Relaxed structures from a DFT study of interstitial Al at the 90° Shockley partial in Si (Fd-3m)

They can include metastable forms and reference structures, such as a clean host or a free molecule. Learned potentials proposed many of the starting structures, and made any amorphous part.

The defect in the dipole's cell (AlSi576, net moment 1 μB), relaxed in r2SCAN:
577
Lattice="18.8602 -18.9094 0.0129 21.0645 18.9094 -0.0214 0 0 15.3992" pbc="T T T"
Si 19.644 -16.149 0.014
Si 21.831 -15.346 0.018
Si 15.067 -13.002 0.01
Si 21.739 -12.989 0.014
Si 17.29 -12.206 0.014
Si 23.923 -12.158 0.015
Si 10.541 -9.871 0.016
Si 17.26 -9.841 0.013
Si 23.899 -9.817 0.014
Si 19.486 -9.055 0.014
Si 19.516 -6.696 0.017
Si 26.129 -6.696 0.012
Si 8.26 -5.885 0.009
Si 15.068 -5.901 0.008
Si 21.742 -5.904 0.017
Si 28.342 -5.938 0.036
Si 15.165 -3.535 0.008
Si 21.844 -3.549 0.021
Si 3.687 -2.756 0.016
Si 17.439 -2.761 0.011
Si 24.074 -2.755 0.02
Si 17.73 -0.411 0.019
Si 24.311 -0.404 0.025
Si 1.101 0.4 0.026
Si 19.967 0.396 0.007
Si 20.249 2.746 0.014
Si 26.959 2.699 0.006
Si 33.999 2.705 0.01
Si 7.339 2.792 0.002
Si 13.739 2.893 0.02
Si 22.497 3.544 0.017
Si 36.217 3.544 -0.009
Si 15.948 3.602 0.012
Si 29.349 5.814 0.019
Si 16.014 5.936 0.012
Si 22.612 5.902 0.01
Si 31.595 6.636 0.002
Si 18.223 6.708 0.006
Si 24.855 6.68 0.013
Si 24.89 9.047 0.004
Si 11.642 9.067 -0.007
Si 18.249 9.054 0.004
Si 13.85 9.823 0.023
Si 20.457 9.846 -0.001
Si 27.126 9.828 0.012
Si 20.428 12.2 -0.006
Si 27.104 12.204 -0.002
Si 16.027 12.934 -0.014
Si 22.635 12.995 -0.008
Si 22.545 15.353 -0.012
Si 18.115 16.132 -0.02
Si 28.39 -3.597 0.063
Si 3.362 -0.397 0.078
Si 7.631 0.429 0.07
Si 29.286 3.4 0.051
Si 13.832 12.156 0.052
Si 30.599 -2.871 0.173
Si 13.342 0.611 0.267
Si 31.074 -0.628 0.737
Si 11.131 0.617 1.259
Si 33.318 -0.599 1.637
Si 11.719 -3.428 1.807
Si 10.575 2.868 1.763
Si 16.321 -16.148 1.93
Si 18.523 -15.346 1.937
Si 18.422 -12.99 1.936
Si 25.024 -12.957 1.925
Si 13.891 -12.264 1.934
Si 20.629 -12.199 1.937
Si 13.889 -9.87 1.928
Si 20.596 -9.843 1.936
Si 27.187 -9.817 1.913
Si 16.129 -9.068 1.94
Si 29.406 -9.097 1.932
Si 9.428 -9.044 1.942
Si 22.804 -9.043 1.94
Si 29.405 -6.778 1.944
Si 16.163 -6.692 1.944
Si 22.831 -6.694 1.941
Si 9.435 -6.639 1.929
Si 18.41 -5.912 1.943
Si 25.045 -5.911 1.937
Si 11.686 -5.828 1.869
Si 25.128 -3.56 1.946
Si 4.84 -3.534 1.945
Si 18.511 -3.549 1.949
Si 33.747 -2.889 1.913
Si 20.76 -2.755 1.945
Si 14.055 -2.705 1.912
Si 27.551 -0.429 1.938
Si 23.23 0.403 1.938
Si 37.724 0.403 1.896
Si 16.96 2.75 1.941
Si 23.589 2.746 1.943
Si 4.077 2.762 1.932
Si 32.715 3.373 1.929
Si 19.184 3.545 1.941
Si 6.228 3.61 1.906
Si 12.708 3.73 1.925
Si 32.712 5.791 1.919
Si 19.293 5.9 1.933
Si 25.973 5.879 1.936
Si 12.733 6.037 1.933
Si 14.949 6.734 1.936
Si 21.516 6.697 1.933
Si 8.341 6.77 1.866
Si 28.263 9.028 1.935
Si 14.956 9.061 1.942
Si 21.555 9.056 1.927
Si 17.155 9.843 1.929
Si 23.779 9.848 1.926
Si 17.124 12.185 1.923
Si 23.759 12.212 1.921
Si 19.315 12.986 1.917
Si 25.982 13.009 1.923
Si 19.221 15.336 1.906
Si 21.405 16.143 1.909
Si 21.094 18.502 1.915
Si 31.603 -6.025 2.022
Si 27.341 -2.788 1.977
Si 7.062 -2.706 1.955
Si 14.522 -0.376 2.012
Si 20.987 -0.4 1.953
Si 4.488 0.416 1.998
Si 16.738 0.397 1.967
Si 30.363 2.61 2.028
Si 25.879 3.508 1.95
Si 28.24 6.626 1.957
Si 31.584 -3.704 2.092
Si 6.799 -0.339 2.106
Si 29.758 0.307 2.382
Si 11.234 -0.343 3.465
Si 34.27 0.335 3.644
Si 9.467 3.685 3.698
Si 26.088 -9.07 3.845
Si 12.774 -9.037 3.846
Si 12.791 -6.637 3.825
Si 10.661 -2.651 3.755
Si 36.58 -0.419 3.759
Si 1.109 0.405 3.837
Si 26.485 0.365 3.836
Si 33.985 2.698 3.819
Si 13.68 2.782 3.832
Si 36.209 3.528 3.827
Si 9.449 6.009 3.768
Si 18.239 9.034 3.849
Si 24.906 9.067 3.849
Si 20.418 12.192 3.842
Si 27.148 12.254 3.843
Si 22.624 12.986 3.842
Si 22.527 15.342 3.833
Si 18.116 16.143 3.825
Si 19.647 -16.147 3.863
Si 21.832 -15.342 3.867
Si 15.062 -13.015 3.854
Si 21.733 -12.992 3.863
Si 17.286 -12.217 3.86
Si 23.925 -12.194 3.86
Si 10.545 -9.876 3.861
Si 17.26 -9.852 3.86
Si 23.888 -9.851 3.861
Si 19.485 -9.063 3.862
Si 19.518 -6.704 3.863
Si 26.09 -6.743 3.86
Si 28.305 -6.041 3.862
Si 15.051 -5.875 3.867
Si 21.741 -5.907 3.865
Si 8.324 -5.805 3.863
Si 28.32 -3.735 3.877
Si 21.84 -3.553 3.866
Si 34.823 -3.611 3.861
Si 15.123 -3.498 3.875
Si 8.314 -3.39 3.853
Si 3.661 -2.765 3.859
Si 24.064 -2.761 3.867
Si 17.414 -2.748 3.876
Si 3.341 -0.405 3.864
Si 17.691 -0.396 3.939
Si 24.265 -0.405 3.862
Si 13.429 0.424 3.907
Si 19.947 0.399 3.902
Si 20.252 2.749 3.868
Si 26.968 2.696 3.894
Si 7.295 2.894 3.858
Si 15.898 3.547 3.861
Si 22.499 3.549 3.864
Si 29.349 5.818 3.909
Si 15.992 5.897 3.858
Si 22.618 5.91 3.857
Si 31.603 6.629 3.852
Si 18.206 6.684 3.856
Si 24.863 6.695 3.854
Si 11.642 6.771 3.856
Si 11.64 9.09 3.863
Si 13.861 9.804 3.877
Si 20.446 9.836 3.851
Si 27.148 9.862 3.851
Si 13.852 12.123 3.905
Si 16.025 12.955 3.853
Si 30.455 -2.874 4.018
Si 29.309 3.419 3.968
Si 7.711 0.605 4.121
Si 29.868 -0.633 4.566
Si 9.911 0.609 5.126
Si 27.666 -0.618 5.582
Si 10.444 2.853 5.631
Si 11.71 -3.438 5.742
Si 33.44 -0.434 5.672
Si 37.702 0.391 5.687
Si 8.355 6.749 5.718
Si 21.11 18.509 5.732
Si 16.3 -16.16 5.778
Si 18.508 -15.359 5.787
Si 18.412 -13 5.788
Si 25.022 -12.943 5.799
Si 13.94 -12.211 5.781
Si 20.62 -12.21 5.789
Si 20.585 -9.854 5.79
Si 13.914 -9.835 5.77
Si 27.193 -9.828 5.766
Si 9.429 -9.051 5.788
Si 16.149 -9.051 5.783
Si 22.793 -9.062 5.785
Si 29.4 -9.067 5.798
Si 16.179 -6.685 5.782
Si 22.813 -6.716 5.791
Si 29.399 -6.746 5.806
Si 9.434 -6.649 5.785
Si 31.608 -6.016 5.831
Si 18.423 -5.909 5.788
Si 25.023 -5.946 5.786
Si 11.681 -5.836 5.764
Si 18.526 -3.55 5.789
Si 25.079 -3.612 5.796
Si 4.824 -3.55 5.774
Si 27.287 -2.905 5.786
Si 20.774 -2.753 5.793
Si 33.709 -2.799 5.764
Si 7.033 -2.709 5.768
Si 14.016 -2.698 5.825
Si 21.034 -0.402 5.806
Si 4.33 0.41 5.811
Si 23.262 0.408 5.795
Si 16.944 2.746 5.793
Si 4.08 2.773 5.78
Si 23.581 2.755 5.791
Si 19.177 3.538 5.79
Si 25.855 3.533 5.79
Si 32.857 3.504 5.78
Si 6.236 3.632 5.801
Si 12.655 3.584 5.76
Si 12.7 5.929 5.768
Si 19.289 5.896 5.783
Si 25.963 5.898 5.784
Si 32.783 5.877 5.771
Si 14.918 6.681 5.783
Si 21.516 6.69 5.781
Si 28.22 6.67 5.799
Si 14.945 9.015 5.791
Si 21.554 9.049 5.774
Si 28.255 9.053 5.781
Si 17.147 9.813 5.773
Si 23.778 9.838 5.773
Si 17.129 12.155 5.762
Si 23.753 12.202 5.765
Si 19.313 12.985 5.764
Si 25.974 12.997 5.764
Si 19.227 15.342 5.751
Si 21.413 16.147 5.757
Si 31.586 -3.694 5.872
Si 6.535 -0.374 5.877
Si 16.575 0.405 5.866
Si 30.63 2.681 5.87
Si 14.256 -0.336 5.958
Si 31.263 0.375 6.109
Si 9.815 -0.373 7.31
Si 10.41 -2.681 7.598
Si 36.737 -0.416 7.645
Si 26.702 0.343 7.563
Si 34.523 0.36 7.579
Si 9.462 3.677 7.59
Si 9.439 6 7.646
Si 19.645 -16.149 7.712
Si 21.831 -15.346 7.716
Si 15.071 -13.002 7.712
Si 21.739 -12.989 7.714
Si 17.292 -12.205 7.716
Si 23.923 -12.159 7.715
Si 10.549 -9.869 7.715
Si 17.262 -9.84 7.714
Si 23.899 -9.818 7.714
Si 12.785 -9.056 7.698
Si 19.487 -9.054 7.715
Si 26.106 -9.036 7.692
Si 12.815 -6.67 7.676
Si 19.518 -6.694 7.718
Si 26.128 -6.697 7.709
Si 8.261 -5.883 7.708
Si 15.071 -5.899 7.71
Si 21.745 -5.902 7.718
Si 28.343 -5.935 7.729
Si 28.391 -3.592 7.735
Si 34.826 -3.636 7.66
Si 8.188 -3.51 7.697
Si 15.168 -3.532 7.711
Si 21.847 -3.544 7.723
Si 3.688 -2.757 7.713
Si 17.443 -2.758 7.717
Si 24.079 -2.752 7.717
Si 17.738 -0.409 7.73
Si 24.405 -0.405 7.658
Si 1.109 0.4 7.708
Si 19.98 0.395 7.724
Si 20.251 2.746 7.717
Si 27.004 2.7 7.672
Si 34.018 2.696 7.705
Si 7.338 2.791 7.702
Si 13.738 2.893 7.722
Si 29.318 3.443 7.72
Si 22.498 3.544 7.718
Si 36.227 3.542 7.698
Si 15.946 3.602 7.715
Si 29.354 5.838 7.705
Si 16.013 5.936 7.714
Si 22.611 5.903 7.71
Si 31.608 6.637 7.696
Si 11.642 6.743 7.689
Si 18.222 6.708 7.707
Si 24.854 6.683 7.71
Si 24.89 9.049 7.703
Si 11.641 9.066 7.698
Si 18.249 9.053 7.702
Si 13.858 9.797 7.712
Si 20.457 9.847 7.697
Si 27.123 9.837 7.705
Si 13.847 12.12 7.726
Si 20.429 12.2 7.688
Si 27.103 12.21 7.695
Si 16.03 12.936 7.677
Si 22.636 12.995 7.69
Si 22.546 15.353 7.683
Si 18.121 16.129 7.673
Si 30.611 -2.869 7.827
Si 3.367 -0.396 7.769
Si 7.631 0.428 7.769
Si 13.34 0.612 7.97
Si 31.165 -0.614 8.254
Si 11.129 0.617 8.96
Si 33.351 -0.607 9.352
Si 11.719 -3.426 9.507
Si 10.573 2.869 9.464
Si 16.329 -16.15 9.635
Si 18.527 -15.345 9.639
Si 18.424 -12.989 9.638
Si 25.023 -12.956 9.626
Si 13.898 -12.26 9.636
Si 20.631 -12.196 9.638
Si 13.894 -9.867 9.63
Si 20.599 -9.841 9.637
Si 27.185 -9.816 9.614
Si 16.134 -9.064 9.641
Si 29.4 -9.087 9.636
Si 9.431 -9.041 9.639
Si 22.807 -9.039 9.64
Si 29.398 -6.765 9.647
Si 16.169 -6.688 9.646
Si 22.837 -6.689 9.641
Si 9.436 -6.637 9.628
Si 18.416 -5.908 9.645
Si 25.052 -5.905 9.636
Si 11.687 -5.825 9.569
Si 25.141 -3.554 9.643
Si 4.838 -3.534 9.645
Si 33.774 -2.9 9.603
Si 20.776 -2.751 9.65
Si 14.055 -2.703 9.613
Si 21.059 -0.4 9.646
Si 27.551 -0.432 9.585
Si 23.341 0.39 9.617
Si 37.765 0.407 9.569
Si 23.61 2.743 9.631
Si 4.076 2.762 9.632
Si 16.96 2.752 9.643
Si 32.729 3.371 9.622
Si 19.185 3.546 9.642
Si 25.897 3.5 9.62
Si 6.227 3.61 9.606
Si 12.707 3.73 9.626
Si 32.724 5.79 9.617
Si 19.293 5.901 9.633
Si 25.981 5.876 9.623
Si 12.732 6.038 9.635
Si 14.948 6.736 9.639
Si 21.517 6.698 9.633
Si 28.239 6.651 9.638
Si 8.34 6.771 9.567
Si 28.261 9.043 9.626
Si 14.956 9.062 9.646
Si 21.555 9.057 9.627
Si 17.156 9.841 9.625
Si 23.779 9.848 9.626
Si 17.127 12.182 9.614
Si 23.758 12.212 9.62
Si 19.319 12.979 9.613
Si 25.981 13.009 9.623
Si 19.23 15.327 9.596
Si 21.41 16.142 9.605
Si 21.12 18.503 9.6
Si 31.616 -6.076 9.682
Si 31.633 -3.773 9.703
Si 18.523 -3.544 9.653
Si 27.358 -2.784 9.657
Si 7.061 -2.706 9.655
Si 14.522 -0.375 9.714
Si 4.485 0.416 9.696
Si 16.738 0.399 9.671
Si 30.373 2.661 9.693
Si 6.797 -0.339 9.806
Si 29.731 0.364 9.757
Si 11.23 -0.343 11.166
Si 34.406 0.302 11.329
Si 36.681 -0.437 11.445
Si 9.466 3.686 11.399
Si 26.097 -9.05 11.547
Si 12.776 -9.033 11.545
Si 12.792 -6.634 11.525
Si 10.659 -2.651 11.455
Si 1.112 0.406 11.539
Si 33.957 2.655 11.53
Si 13.68 2.782 11.532
Si 36.199 3.517 11.528
Si 9.449 6.011 11.468
Si 31.608 6.635 11.548
Si 24.869 6.687 11.548
Si 18.238 9.036 11.55
Si 24.908 9.062 11.546
Si 20.419 12.191 11.543
Si 27.147 12.251 11.544
Si 16.033 12.944 11.548
Si 22.624 12.985 11.543
Si 22.526 15.341 11.534
Si 18.141 16.124 11.524
Si 19.65 -16.145 11.565
Si 21.835 -15.338 11.569
Si 15.063 -13.022 11.555
Si 21.738 -12.987 11.563
Si 17.286 -12.217 11.561
Si 23.929 -12.185 11.561
Si 10.548 -9.872 11.559
Si 17.264 -9.851 11.561
Si 23.897 -9.839 11.561
Si 19.49 -9.059 11.562
Si 19.527 -6.698 11.564
Si 26.107 -6.717 11.562
Si 28.317 -5.983 11.569
Si 15.053 -5.873 11.567
Si 21.753 -5.897 11.567
Si 8.323 -5.806 11.562
Si 28.36 -3.657 11.582
Si 34.844 -3.626 11.551
Si 15.126 -3.496 11.574
Si 21.866 -3.542 11.57
Si 8.312 -3.39 11.553
Si 30.572 -2.971 11.628
Si 3.661 -2.766 11.56
Si 17.418 -2.746 11.575
Si 24.099 -2.745 11.573
Si 3.342 -0.405 11.566
Si 17.712 -0.396 11.63
Si 24.366 -0.394 11.578
Si 13.425 0.424 11.606
Si 19.979 0.396 11.585
Si 26.619 0.38 11.574
Si 20.263 2.747 11.563
Si 26.972 2.724 11.58
Si 7.294 2.894 11.558
Si 22.512 3.542 11.555
Si 29.28 3.481 11.611
Si 15.897 3.551 11.563
Si 15.991 5.902 11.562
Si 22.623 5.905 11.553
Si 29.345 5.859 11.585
Si 18.205 6.687 11.556
Si 11.641 6.776 11.556
Si 11.639 9.096 11.563
Si 13.859 9.814 11.579
Si 20.446 9.836 11.551
Si 27.148 9.859 11.552
Si 13.85 12.136 11.604
Si 30.388 -0.679 11.701
Si 7.707 0.605 11.822
Si 31.887 0.836 12.465
Si 9.907 0.609 12.827
Si 10.443 2.853 13.33
Si 11.709 -3.438 13.44
Si 33.568 -0.482 13.381
Si 37.723 0.394 13.401
Si 8.357 6.754 13.418
Si 21.123 18.511 13.443
Si 16.301 -16.158 13.474
Si 18.509 -15.357 13.488
Si 18.415 -12.997 13.488
Si 25.024 -12.94 13.498
Si 13.934 -12.216 13.478
Si 20.625 -12.202 13.489
Si 13.911 -9.839 13.467
Si 20.594 -9.845 13.489
Si 27.196 -9.821 13.465
Si 9.427 -9.052 13.487
Si 16.147 -9.053 13.482
Si 29.401 -9.055 13.495
Si 22.804 -9.045 13.486
Si 9.433 -6.65 13.484
Si 16.179 -6.685 13.48
Si 22.834 -6.693 13.492
Si 29.4 -6.73 13.506
Si 31.608 -5.994 13.539
Si 18.424 -5.909 13.486
Si 25.049 -5.907 13.49
Si 11.68 -5.836 13.463
Si 4.822 -3.552 13.476
Si 18.53 -3.55 13.486
Si 25.144 -3.56 13.501
Si 20.78 -2.752 13.49
Si 27.367 -2.805 13.518
Si 33.737 -2.833 13.46
Si 7.031 -2.709 13.469
Si 14.015 -2.698 13.522
Si 27.683 -0.477 13.503
Si 21.05 -0.401 13.497
Si 4.325 0.41 13.517
Si 23.285 0.404 13.49
Si 16.948 2.746 13.49
Si 30.547 2.704 13.486
Si 4.081 2.774 13.481
Si 23.585 2.754 13.491
Si 19.181 3.538 13.484
Si 25.856 3.532 13.492
Si 32.828 3.495 13.485
Si 6.236 3.633 13.501
Si 12.655 3.585 13.458
Si 12.701 5.93 13.465
Si 19.292 5.896 13.481
Si 25.964 5.897 13.484
Si 32.772 5.88 13.479
Si 14.914 6.692 13.487
Si 21.519 6.688 13.478
Si 28.223 6.66 13.504
Si 14.939 9.031 13.499
Si 21.555 9.047 13.474
Si 28.255 9.046 13.485
Si 17.146 9.814 13.475
Si 23.78 9.835 13.472
Si 17.127 12.155 13.467
Si 23.753 12.199 13.465
Si 19.314 12.98 13.469
Si 25.974 12.993 13.467
Si 19.231 15.335 13.461
Si 21.415 16.146 13.462
Si 31.595 -3.667 13.597
Si 6.531 -0.374 13.58
Si 16.579 0.404 13.553
Si 14.258 -0.336 13.651
Al 29.997 0.241 14.087
Si 9.815 -0.374 15.01
Si 10.409 -2.683 15.297
Si 34.52 0.383 15.306
Si 9.463 3.678 15.289
Si 9.44 6.001 15.344
Si 12.78 -9.061 15.395
Si 26.106 -9.035 15.391
Si 12.812 -6.674 15.375
Si 34.823 -3.642 15.381
Si 8.187 -3.511 15.397
Si 36.73 -0.413 15.35
Si 26.56 0.361 15.385
Si 11.644 6.744 15.384
